Relaxed structures from a DFT study of these cases:
- the reaction C2H5O* + H2 → EtOH + H* at a full inhibitor layer of ethanol (bound by EtOH + OH* → C2H5O* + H2O; 5.9 per nm²) on amorphous HfO2 with 6.7 OH per nm²
- H2 adsorbed on a full inhibitor layer of ethanol (bound by EtOH + OH* → C2H5O* + H2O; 5.9 per nm²) on amorphous HfO2 with 6.7 OH per nm²

They can include metastable forms and reference structures, such as a clean host or a free molecule. Learned potentials proposed many of the starting structures, and made any amorphous part.

A slab (C14H42Hf28O63), relaxed in r2SCAN+rVV10 with the first 49 atoms held:
147
Lattice="11.0452 0 0 -0.3012 10.8186 0 0 0 32.5" pbc="T T F"
H 3.936 6.808 6
O 4.147 7.473 6.655
H 0.503 1.544 7.021
H 2.618 3.776 7.005
O 1.034 0.885 7.479
O 1.971 3.436 7.627
H 6.892 8.544 7.691
O 1.544 9.102 7.869
O 9.528 8.735 8.066
Hf 3.057 7.979 8.209
H 4.377 10.627 8.22
O 2.018 6.307 8.3
O 4.565 9.685 8.312
O 6.901 8.257 8.61
Hf -0.088 9.996 8.559
O 10.165 4.413 8.75
Hf 2.333 1.742 8.914
O 4.261 1.958 8.916
Hf 1.026 4.792 8.981
H 6.879 6.044 8.958
O 9.872 0.572 9.287
O 6.962 5.309 9.578
O 7.571 2.533 9.751
Hf 8.725 8.243 9.782
O 1.72 0.124 9.932
Hf 5.617 9.168 10.042
O 1.548 3.061 10.13
Hf 8.717 4.309 10.109
O 3.958 7.954 10.117
Hf 5.618 2.347 10.356
O 9.403 6.454 10.389
O 10.53 9.066 10.431
O 5.564 0.263 10.567
Hf 8.797 1.012 10.78
O 7.66 9.826 10.836
O 0.983 5.385 10.872
O 5.046 4.194 10.951
O 6.887 7.56 10.973
O 9.74 2.813 11.216
Hf 6.206 5.764 11.69
O 1.466 8.172 11.661
Hf 0.733 10.249 11.7
Hf -0.152 6.857 11.828
Hf 0.517 3.438 11.92
O 7.726 4.499 11.956
O 4.279 2.079 12.061
O 6.846 1.814 12.203
Hf 3.387 7.977 12.179
O 5.192 9.052 12.168
O 9.965 0.184 12.262
O 4.171 6.122 12.349
O 0.997 1.491 12.355
Hf 5.166 0.298 12.641
O 10.273 5.037 12.571
O 2.786 10.198 12.559
Hf 4.036 3.962 12.814
O 9.402 8.115 12.819
Hf 7.372 8.661 12.768
O 2.067 4.006 13.153
O 6.771 6.86 13.459
O 6.715 10.446 13.495
Hf 7.463 3.152 13.584
O 5.794 4.316 13.621
O 0.44 9.917 13.731
O 0.422 6.859 13.876
Hf 10.771 1.07 13.991
O -0.065 3.156 14.195
O 3.021 8.123 14.243
O 8.844 1.752 14.311
Hf 10.255 5.143 14.548
O 4.478 0.032 14.554
O 8.302 4.707 14.832
Hf 10.157 8.617 14.753
Hf 2.246 10.093 14.754
O 3.847 2.793 14.875
H 5.649 5.089 14.941
O 7.883 8.712 14.94
O 6.499 1.874 14.976
O 1.529 1.236 15.092
Hf 1.867 3.343 15.118
O 3.223 5.22 15.128
Hf 7.869 0.162 15.158
Hf 1.929 6.795 15.328
Hf 7.528 6.614 15.415
O 9.586 10.518 15.388
O 9.561 6.829 15.565
O 0.763 5.037 15.789
O 0.991 8.626 15.85
O 5.778 5.52 15.853
Hf 4.834 1.456 15.954
O 3.336 0.005 16.707
O 6.512 0.123 16.769
Hf 4.169 4.891 16.962
H 7.799 2.924 17.061
O 2.48 3.536 17.192
O 2.894 6.632 17.207
H 6.648 8.974 17.262
O 5.124 2.97 17.415
O 7.494 6.928 17.382
H 4.985 9.479 17.538
C 6.029 9.797 17.622
H 1.88 1.102 17.673
H 2.925 8.603 17.742
C 2.444 0.176 17.812
H 7.391 4.481 17.787
H 9.08 8.194 17.798
H 1.42 10.172 17.802
C 7.463 3.41 17.98
H 0.96 4.643 18.045
H 9.908 5.849 18.041
H 0.731 2.895 18.077
C 1.476 3.693 18.206
C 2.868 7.628 18.23
C 8.449 7.425 18.279
C 6.136 2.849 18.432
H 0.735 7.679 18.414
H 6.246 1.791 18.668
O 4.863 5.448 18.684
H 8.217 3.246 18.756
C 9.336 6.328 18.839
H 3.757 7.505 18.85
C 3.202 0.21 19.122
H 3.915 1.039 19.133
C 1.607 7.531 19.053
H 7.938 7.923 19.113
C 6.381 10.107 19.063
H 7.412 10.458 19.145
H 5.776 3.363 19.326
H 8.733 5.569 19.338
H 3.452 10.102 19.289
H 6.021 0.038 19.494
H 1.53 6.553 19.534
H 5.761 7.111 19.457
C 2.067 3.638 19.596
H 10.035 6.741 19.569
H 2.796 4.438 19.736
C 5.57 6.062 19.716
H 6.282 9.202 19.666
H 2.566 2.688 19.783
H 6.557 5.59 19.808
H 1.598 8.299 19.831
H 2.511 0.351 19.957
H 1.273 3.766 20.337
C 4.829 5.967 21.038
H 3.852 6.452 20.975
H 4.672 4.924 21.317
H 5.403 6.452 21.831

A slab (C14H44Hf28O63), relaxed in r2SCAN+rVV10 with the first 49 atoms held:
149
Lattice="11.0452 0 0 -0.3012 10.8186 0 0 0 32.5" pbc="T T F"
H 3.936 6.808 6
O 4.147 7.473 6.655
H 0.503 1.544 7.021
H 2.618 3.776 7.005
O 1.034 0.885 7.479
O 1.971 3.436 7.627
H 6.892 8.544 7.691
O 1.544 9.102 7.869
O 9.528 8.735 8.066
Hf 3.057 7.979 8.209
H 4.377 10.627 8.22
O 2.018 6.307 8.3
O 4.565 9.685 8.312
O 6.901 8.257 8.61
Hf -0.088 9.996 8.559
O 10.165 4.413 8.75
Hf 2.333 1.742 8.914
O 4.261 1.958 8.916
Hf 1.026 4.792 8.981
H 6.879 6.044 8.958
O 9.872 0.572 9.287
O 6.962 5.309 9.578
O 7.571 2.533 9.751
Hf 8.725 8.243 9.782
O 1.72 0.124 9.932
Hf 5.617 9.168 10.042
O 1.548 3.061 10.13
Hf 8.717 4.309 10.109
O 3.958 7.954 10.117
Hf 5.618 2.347 10.356
O 9.403 6.454 10.389
O 10.53 9.066 10.431
O 5.564 0.263 10.567
Hf 8.797 1.012 10.78
O 7.66 9.826 10.836
O 0.983 5.385 10.872
O 5.046 4.194 10.951
O 6.887 7.56 10.973
O 9.74 2.813 11.216
Hf 6.206 5.764 11.69
O 1.466 8.172 11.661
Hf 0.733 10.249 11.7
Hf -0.152 6.857 11.828
Hf 0.517 3.438 11.92
O 7.726 4.499 11.956
O 4.279 2.079 12.061
O 6.846 1.814 12.203
Hf 3.387 7.977 12.179
O 5.192 9.052 12.168
O 9.964 0.184 12.26
O 0.993 1.492 12.349
O 4.171 6.121 12.35
Hf 5.169 0.3 12.64
O 10.275 5.037 12.575
O 2.786 10.197 12.554
Hf 4.033 3.962 12.815
O 9.399 8.112 12.817
Hf 7.37 8.661 12.771
O 2.065 4.002 13.156
O 6.768 6.86 13.462
O 6.717 10.448 13.501
Hf 7.463 3.152 13.588
O 5.792 4.314 13.624
O 0.439 9.913 13.725
O 0.42 6.861 13.879
Hf 10.771 1.069 13.985
O -0.065 3.158 14.208
O 3.022 8.121 14.24
O 8.845 1.753 14.313
O 4.477 0.031 14.547
Hf 10.258 5.146 14.553
Hf 10.158 8.612 14.748
Hf 2.246 10.094 14.743
O 8.303 4.706 14.833
O 3.844 2.798 14.89
H 5.658 5.07 14.946
O 7.883 8.71 14.941
O 6.501 1.878 14.984
O 1.535 1.235 15.067
Hf 1.863 3.348 15.128
O 3.215 5.218 15.129
Hf 7.869 0.165 15.165
Hf 1.931 6.802 15.336
Hf 7.526 6.614 15.418
O 9.591 10.513 15.372
O 9.556 6.829 15.57
O 0.762 5.05 15.805
O 0.987 8.628 15.847
O 5.783 5.503 15.86
Hf 4.828 1.446 15.955
O 3.316 0.002 16.701
O 6.475 0.1 16.744
Hf 4.171 4.875 16.955
H 7.802 3.096 17.087
O 2.47 3.521 17.2
O 2.94 6.667 17.193
H 6.671 8.968 17.238
H 4.959 9.362 17.319
H 1.669 0.984 17.417
O 5.129 2.954 17.41
H 10.826 3.148 17.414
O 7.476 6.939 17.385
C 5.961 9.738 17.539
H 9.501 0.629 17.596
C 2.343 0.189 17.735
H 3.01 8.639 17.739
H 9.04 8.242 17.771
H 1.444 10.094 17.814
H 7.291 4.576 17.905
H 8.952 0.976 17.966
C 7.427 3.502 18.03
H 9.89 5.913 18.091
H 1.364 4.937 18.211
C 2.945 7.661 18.222
C 1.616 3.878 18.301
C 8.415 7.481 18.274
C 6.137 2.827 18.429
C 0.329 3.083 18.358
H 0.813 7.715 18.448
H 6.312 1.764 18.598
H 0.491 2.034 18.596
O 4.798 5.375 18.72
H 8.183 3.335 18.803
H 3.843 7.521 18.824
C 9.316 6.416 18.873
H 3.603 1.423 18.982
C 6.11 10.022 19.019
C 2.982 0.526 19.063
H 10.73 3.512 19.13
C 1.699 7.591 19.073
H 7.889 8 19.086
H 2.19 3.739 19.225
H 7.118 10.367 19.256
H 5.737 3.256 19.352
H 8.721 5.672 19.403
H 3.296 10.519 19.425
H 5.397 10.772 19.359
H 1.63 6.637 19.6
H 5.748 6.939 19.63
H 10.014 6.865 19.583
H 5.923 9.107 19.586
H 2.21 0.722 19.812
C 5.462 5.898 19.828
H 1.708 8.392 19.818
H 6.403 5.35 19.98
H 3.685 6.378 20.961
C 4.608 5.807 21.079
H 4.339 4.767 21.279
H 5.148 6.196 21.945

A slab (C14H44Hf28O63), relaxed in r2SCAN+rVV10 with the first 49 atoms held:
149
Lattice="11.0452 0 0 -0.3012 10.8186 0 0 0 32.5" pbc="T T F"
H 3.936 6.808 6
O 4.147 7.473 6.655
H 0.503 1.544 7.021
H 2.618 3.776 7.005
O 1.034 0.885 7.479
O 1.971 3.436 7.627
H 6.892 8.544 7.691
O 1.544 9.102 7.869
O 9.528 8.735 8.066
Hf 3.057 7.979 8.209
H 4.377 10.627 8.22
O 2.018 6.307 8.3
O 4.565 9.685 8.312
O 6.901 8.257 8.61
Hf -0.088 9.996 8.559
O 10.165 4.413 8.75
Hf 2.333 1.742 8.914
O 4.261 1.958 8.916
Hf 1.026 4.792 8.981
H 6.879 6.044 8.958
O 9.872 0.572 9.287
O 6.962 5.309 9.578
O 7.571 2.533 9.751
Hf 8.725 8.243 9.782
O 1.72 0.124 9.932
Hf 5.617 9.168 10.042
O 1.548 3.061 10.13
Hf 8.717 4.309 10.109
O 3.958 7.954 10.117
Hf 5.618 2.347 10.356
O 9.403 6.454 10.389
O 10.53 9.066 10.431
O 5.564 0.263 10.567
Hf 8.797 1.012 10.78
O 7.66 9.826 10.836
O 0.983 5.385 10.872
O 5.046 4.194 10.951
O 6.887 7.56 10.973
O 9.74 2.813 11.216
Hf 6.206 5.764 11.69
O 1.466 8.172 11.661
Hf 0.733 10.249 11.7
Hf -0.152 6.857 11.828
Hf 0.517 3.438 11.92
O 7.726 4.499 11.956
O 4.279 2.079 12.061
O 6.846 1.814 12.203
Hf 3.387 7.977 12.179
O 5.192 9.052 12.168
O 9.966 0.185 12.263
O 4.172 6.123 12.35
O 1.001 1.493 12.355
Hf 5.169 0.302 12.648
O 10.272 5.038 12.576
O 2.786 10.199 12.566
Hf 4.036 3.957 12.813
O 9.404 8.114 12.809
Hf 7.374 8.663 12.764
O 2.066 4.015 13.155
O 6.765 6.868 13.465
O 6.713 10.443 13.489
Hf 7.46 3.151 13.586
O 5.793 4.316 13.619
O 0.442 9.918 13.73
O 0.408 6.86 13.883
Hf 10.775 1.072 13.991
O -0.062 3.156 14.193
O 3.014 8.117 14.239
O 8.847 1.757 14.311
O 4.484 0.028 14.562
Hf 10.244 5.142 14.554
Hf 10.153 8.615 14.745
O 3.838 2.774 14.85
O 8.291 4.711 14.845
Hf 2.247 10.098 14.759
O 6.481 1.858 14.943
O 7.912 8.729 14.925
H 5.663 5.044 14.956
Hf 7.885 0.157 15.148
O 1.528 1.235 15.099
Hf 1.871 3.342 15.115
O 3.225 5.224 15.141
Hf 1.916 6.794 15.328
Hf 7.508 6.631 15.428
O 9.6 10.526 15.388
O 9.546 6.832 15.571
H 5.027 8.243 15.555
O 0.759 5.029 15.794
O 0.989 8.628 15.849
O 5.789 5.483 15.865
Hf 4.833 1.465 15.955
H 5.389 8.32 16.207
O 3.352 0.01 16.714
O 6.592 0.18 16.796
Hf 4.163 4.921 16.975
O 2.529 3.512 17.191
O 2.853 6.637 17.211
O 5.216 3.027 17.357
O 7.454 6.965 17.39
H 7.233 2.58 17.473
H 1.923 1.112 17.715
H 2.83 8.605 17.748
C 2.472 0.174 17.828
H 6.464 9.178 17.785
H 1.431 10.185 17.809
H 6.806 4.235 17.893
H 9.746 5.565 17.878
H 8.67 10.332 17.932
C 6.495 3.193 18
H 9.169 7.969 17.957
C 6.506 10.252 17.999
H 0.771 2.87 18.063
H 1.009 4.616 18.051
C 1.519 3.662 18.206
C 2.785 7.631 18.235
C 8.448 7.227 18.34
H 0.643 7.592 18.394
C 7.851 10.608 18.605
O 4.821 5.503 18.708
C 9.204 5.968 18.736
H 5.696 10.484 18.697
H 8.218 0.86 18.804
H 3.665 7.529 18.868
C 1.516 7.494 19.043
C 3.243 0.167 19.133
H 8.513 5.206 19.102
H 3.964 0.989 19.158
H 7.985 7.669 19.234
H 3.485 10.049 19.265
H 5.671 7.218 19.437
C 6.403 2.81 19.46
H 9.927 6.184 19.527
H 1.476 6.524 19.543
H 8.006 10.072 19.544
H 6.161 1.752 19.578
C 2.103 3.588 19.599
C 5.496 6.173 19.729
H 2.594 2.633 19.777
H 2.835 4.383 19.751
H 1.466 8.275 19.807
H 5.626 3.398 19.95
H 6.49 5.725 19.858
H 2.562 0.291 19.979
H 7.355 2.997 19.965
H 1.305 3.712 20.335
H 3.749 6.57 20.948
C 4.736 6.111 21.042
H 4.597 5.076 21.362
H 5.286 6.638 21.825

A slab (C14H42Hf28O63), relaxed in r2SCAN+rVV10 with the first 49 atoms held:
147
Lattice="11.0452 0 0 -0.3012 10.8186 0 0 0 32.5" pbc="T T F"
H 3.936 6.808 6
O 4.147 7.473 6.655
H 0.503 1.544 7.021
H 2.618 3.776 7.005
O 1.034 0.885 7.479
O 1.971 3.436 7.627
H 6.892 8.544 7.691
O 1.544 9.102 7.869
O 9.528 8.735 8.066
Hf 3.057 7.979 8.209
H 4.377 10.627 8.22
O 2.018 6.307 8.3
O 4.565 9.685 8.312
O 6.901 8.257 8.61
Hf -0.088 9.996 8.559
O 10.165 4.413 8.75
Hf 2.333 1.742 8.914
O 4.261 1.958 8.916
Hf 1.026 4.792 8.981
H 6.879 6.044 8.958
O 9.872 0.572 9.287
O 6.962 5.309 9.578
O 7.571 2.533 9.751
Hf 8.725 8.243 9.782
O 1.72 0.124 9.932
Hf 5.617 9.168 10.042
O 1.548 3.061 10.13
Hf 8.717 4.309 10.109
O 3.958 7.954 10.117
Hf 5.618 2.347 10.356
O 9.403 6.454 10.389
O 10.53 9.066 10.431
O 5.564 0.263 10.567
Hf 8.797 1.012 10.78
O 7.66 9.826 10.836
O 0.983 5.385 10.872
O 5.046 4.194 10.951
O 6.887 7.56 10.973
O 9.74 2.813 11.216
Hf 6.206 5.764 11.69
O 1.466 8.172 11.661
Hf 0.733 10.249 11.7
Hf -0.152 6.857 11.828
Hf 0.517 3.438 11.92
O 7.726 4.499 11.956
O 4.279 2.079 12.061
O 6.846 1.814 12.203
Hf 3.387 7.977 12.179
O 5.192 9.052 12.168
O 9.969 0.186 12.261
O 4.171 6.124 12.35
O 1.001 1.493 12.357
Hf 5.17 0.302 12.646
O 10.271 5.038 12.574
O 2.786 10.198 12.565
Hf 4.035 3.957 12.814
O 9.402 8.116 12.819
Hf 7.37 8.658 12.766
O 2.064 4.019 13.154
O 6.775 6.859 13.461
O 6.719 10.445 13.484
Hf 7.455 3.156 13.586
O 5.79 4.323 13.623
O 0.443 9.918 13.731
O 0.416 6.857 13.878
Hf 10.772 1.072 13.99
O -0.063 3.156 14.191
O 3.018 8.119 14.243
O 8.844 1.759 14.313
O 4.484 0.026 14.559
Hf 10.251 5.14 14.552
Hf 10.157 8.618 14.749
O 3.832 2.769 14.831
O 8.295 4.711 14.848
Hf 2.251 10.092 14.755
O 6.478 1.86 14.942
H 5.623 5.128 14.943
O 7.883 8.719 14.943
Hf 7.875 0.161 15.146
O 1.524 1.234 15.101
Hf 1.871 3.339 15.112
O 3.221 5.219 15.143
Hf 1.92 6.795 15.325
Hf 7.528 6.627 15.428
O 9.589 10.521 15.383
O 9.563 6.833 15.571
O 0.761 5.026 15.794
O 5.757 5.562 15.849
O 0.987 8.626 15.847
Hf 4.824 1.465 15.948
O 3.347 0.008 16.714
O 6.552 0.17 16.773
Hf 4.161 4.931 16.977
O 2.534 3.511 17.19
O 2.849 6.639 17.216
O 5.224 3.046 17.327
H 7.241 2.594 17.43
O 7.485 6.899 17.4
H 6.316 9.093 17.627
H 1.902 1.113 17.687
C 2.451 0.177 17.815
H 9.747 5.446 17.838
H 2.823 8.605 17.764
H 1.411 10.186 17.788
H 6.816 4.241 17.886
C 6.387 10.146 17.924
H 8.551 10.146 17.949
C 6.504 3.197 17.971
H 1.001 4.603 18.041
H 9.216 7.864 17.985
H 0.788 2.853 18.073
C 1.525 3.658 18.206
C 2.773 7.628 18.245
C 8.487 7.123 18.351
H 0.63 7.584 18.386
H 5.558 10.36 18.604
C 7.716 10.418 18.602
O 4.827 5.503 18.71
C 9.229 5.846 18.713
H 8.109 0.657 18.854
H 3.648 7.52 18.884
C 1.498 7.488 19.042
C 3.196 0.178 19.133
H 8.534 5.089 19.082
H 3.93 0.989 19.162
H 8.035 7.547 19.259
H 3.421 10.054 19.295
C 6.412 2.779 19.421
H 5.686 7.208 19.45
H 6.153 1.721 19.508
H 9.972 6.039 19.491
H 1.457 6.517 19.541
H 7.813 9.834 19.518
C 2.11 3.608 19.598
H 2.823 4.421 19.746
C 5.508 6.162 19.734
H 2.625 2.667 19.785
H 1.44 8.268 19.806
H 7.368 2.935 19.927
H 5.647 3.365 19.93
H 6.501 5.708 19.854
H 2.5 0.326 19.963
H 1.309 3.718 20.334
H 3.768 6.555 20.964
C 4.753 6.091 21.05
H 4.611 5.053 21.36
H 5.31 6.608 21.835

A slab (C12H38Hf28O62), relaxed in r2SCAN+rVV10 with the first 49 atoms held:
140
Lattice="11.0452 0 0 -0.3012 10.8186 0 0 0 32.5" pbc="T T F"
H 3.936 6.808 6
O 4.147 7.473 6.655
H 0.503 1.544 7.021
H 2.618 3.776 7.005
O 1.034 0.885 7.479
O 1.971 3.436 7.627
H 6.892 8.544 7.691
O 1.544 9.102 7.869
O 9.528 8.735 8.066
Hf 3.057 7.979 8.209
H 4.377 10.627 8.22
O 2.018 6.307 8.3
O 4.565 9.685 8.312
O 6.901 8.257 8.61
Hf -0.088 9.996 8.559
O 10.165 4.413 8.75
Hf 2.333 1.742 8.914
O 4.261 1.958 8.916
Hf 1.026 4.792 8.981
H 6.879 6.044 8.958
O 9.872 0.572 9.287
O 6.962 5.309 9.578
O 7.571 2.533 9.751
Hf 8.725 8.243 9.782
O 1.72 0.124 9.932
Hf 5.617 9.168 10.042
O 1.548 3.061 10.13
Hf 8.717 4.309 10.109
O 3.958 7.954 10.117
Hf 5.618 2.347 10.356
O 9.403 6.454 10.389
O 10.53 9.066 10.431
O 5.564 0.263 10.567
Hf 8.797 1.012 10.78
O 7.66 9.826 10.836
O 0.983 5.385 10.872
O 5.046 4.194 10.951
O 6.887 7.56 10.973
O 9.74 2.813 11.216
Hf 6.206 5.764 11.69
O 1.466 8.172 11.661
Hf 0.733 10.249 11.7
Hf -0.152 6.857 11.828
Hf 0.517 3.438 11.92
O 7.726 4.499 11.956
O 4.279 2.079 12.061
O 6.846 1.814 12.203
Hf 3.387 7.977 12.179
O 5.192 9.052 12.168
O 9.966 0.183 12.263
O 4.173 6.124 12.346
O 0.998 1.493 12.357
Hf 5.164 0.303 12.645
O 10.281 5.041 12.588
O 2.785 10.197 12.562
Hf 4.037 3.957 12.819
O 9.403 8.104 12.814
Hf 7.377 8.685 12.752
O 2.066 4.019 13.155
O 6.741 6.887 13.459
O 6.714 10.456 13.483
Hf 7.47 3.145 13.588
O 5.803 4.319 13.612
O 0.443 9.914 13.733
O 0.399 6.867 13.902
Hf 10.777 1.069 13.997
O -0.06 3.157 14.203
O 3.018 8.118 14.241
O 8.849 1.747 14.314
O 4.482 0.029 14.556
Hf 10.253 5.143 14.57
O 3.844 2.775 14.823
O 8.304 4.695 14.839
Hf 10.16 8.609 14.756
Hf 2.252 10.089 14.759
H 5.71 5.01 14.941
O 7.903 8.735 14.895
O 6.487 1.865 14.951
O 1.534 1.235 15.098
Hf 1.882 3.34 15.114
O 3.249 5.232 15.134
Hf 7.879 0.152 15.152
Hf 7.508 6.648 15.349
Hf 1.932 6.793 15.336
O 9.598 10.518 15.39
O 9.523 6.833 15.617
O 0.778 5.028 15.798
O 5.834 5.472 15.845
O 0.996 8.624 15.854
Hf 4.828 1.463 15.95
O 3.351 0.002 16.714
O 6.53 0.158 16.762
Hf 4.207 4.93 16.96
H 7.082 7.256 17.075
O 2.574 3.508 17.18
O 2.866 6.62 17.224
O 5.252 3.032 17.337
H 7.271 2.581 17.35
H 5.851 9.049 17.436
H 1.896 1.106 17.67
H 8.283 9.46 17.706
C 2.447 0.173 17.809
H 2.82 8.576 17.81
C 6.2 10.012 17.826
H 1.409 10.18 17.78
C 6.554 3.161 17.939
H 6.863 4.207 17.884
H 0.876 2.833 18.14
H 1.044 4.586 18.053
C 1.595 3.658 18.225
C 2.767 7.59 18.271
H 0.617 7.519 18.384
C 7.574 9.859 18.437
H 5.484 10.358 18.575
O 4.934 5.532 18.657
H 8.242 0 18.809
H 3.633 7.472 18.922
C 1.48 7.434 19.049
C 3.177 0.184 19.135
H 3.927 0.981 19.157
H 5.814 7.251 19.335
H 7.546 9.148 19.265
H 3.381 10.054 19.322
H 6.271 1.628 19.432
C 6.522 2.689 19.374
C 2.231 3.656 19.597
C 5.683 6.201 19.627
H 1.443 6.467 19.555
H 2.929 4.49 19.704
H 6.693 5.769 19.665
H 2.777 2.733 19.783
H 7.5 2.832 19.841
H 1.404 8.218 19.807
H 5.78 3.255 19.939
H 2.473 0.364 19.951
H 1.456 3.762 20.359
C 5.03 6.105 20.994
H 4.035 6.557 20.985
H 4.923 5.063 21.3
H 5.634 6.621 21.744
